MnGaTe2I (P2/m)

MnGaTe2I was modelled from CdGaSe2Br (P2/m; itself a randomly generated crystal) by replacing Cd by Mn, then replacing Br by I, then replacing Se by Te.

Method
r2SCAN: meta-GGA DFT (VASP), gave the structure
HSE06: hybrid DFT (VASP), at the r2SCAN geometry
PBEsol: plane-wave DFT (GPAW), relaxed for itself

Computing times, on virtual CPUs of a shared server
Method | k-points | One run
r2SCAN (VASP) | 5×3×3 | not given
r2SCAN (GPAW) | 5×3×3 | 3.2 min on 8 CPUs
PBEsol (GPAW) | 5×3×3 | 3.5 min on 2 CPUs
mBJ (VASP) | 5×3×3 | not given
HSE06 (VASP) | 3×2×2 | not given
One run is the wall time to compute the 10-atom cell from scratch, at fixed geometry with those k-points, plus any analysis of its bands, orbitals and charges, which differs between methods.

A machine-learned potential finds that this structure, once disturbed, distorts and gains at least 221 meV per atom. The HSE06 k-mesh misses a band edge, which was reached by a step of 0.25 eV along the r2SCAN bands. Spin-orbit coupling is left out of the properties listed below, though the crystal holds I and Te. The formation energy's elemental references include the I2 molecule and antiferromagnetic fcc Mn. Bulk MnGaTe2I was computed with one antiparallel order, which can lower its symmetry. At its relaxed geometry under PBEsol, the parallel order ends about 95 meV per magnetic atom higher, and no other order was tried.

Properties
Property | r2SCAN | HSE06 | PBEsol
Band gap (eV) | 0.05 | 0.41 | 0.00
Formation energy (eV/atom) | −0.296 | n/a | −0.017
Volume per atom (Å³) | 31.64 | n/a | 28.92

Stability
At 0 K, the machine-learned potential PET-OMat-S finds it unstable against strain.

Structure
data_MnGaTe2I
_symmetry_space_group_name_H-M 'P2/m'
_symmetry_Int_Tables_number 10
_cell_length_a 4.543
_cell_length_b 8.005
_cell_length_c 8.807
_cell_angle_alpha 90
_cell_angle_beta 98.87
_cell_angle_gamma 90
loop_
_atom_site_label
_atom_site_fract_x
_atom_site_fract_y
_atom_site_fract_z
Ga1 0.5 0.2501 0.5
Te1 0.6465 0 0.3162
I1 0 0.25 0
Mn1 0.5 0 0
Te2 0.6473 0.5 0.3163
Mn2 0.5 0.5 0